Relaxed crystal structures

InSbTe3 (P21/m), relaxed in r2SCAN+rVV10:
{"group": "P2_1/m", "cell": {"a": 7.307, "b": 4.265, "c": 10.374, "beta": 90.67}, "sites": [["In", "2e", 0.0833, 0.25, 0.3129], ["Sb", "2e", 0.4121, 0.25, 0.6918], ["Te", "2e", 0.0808, 0.25, 0.8446], ["Te", "2e", 0.4185, 0.25, 0.152], ["Te", "2e", 0.7631, 0.25, 0.5045]]}
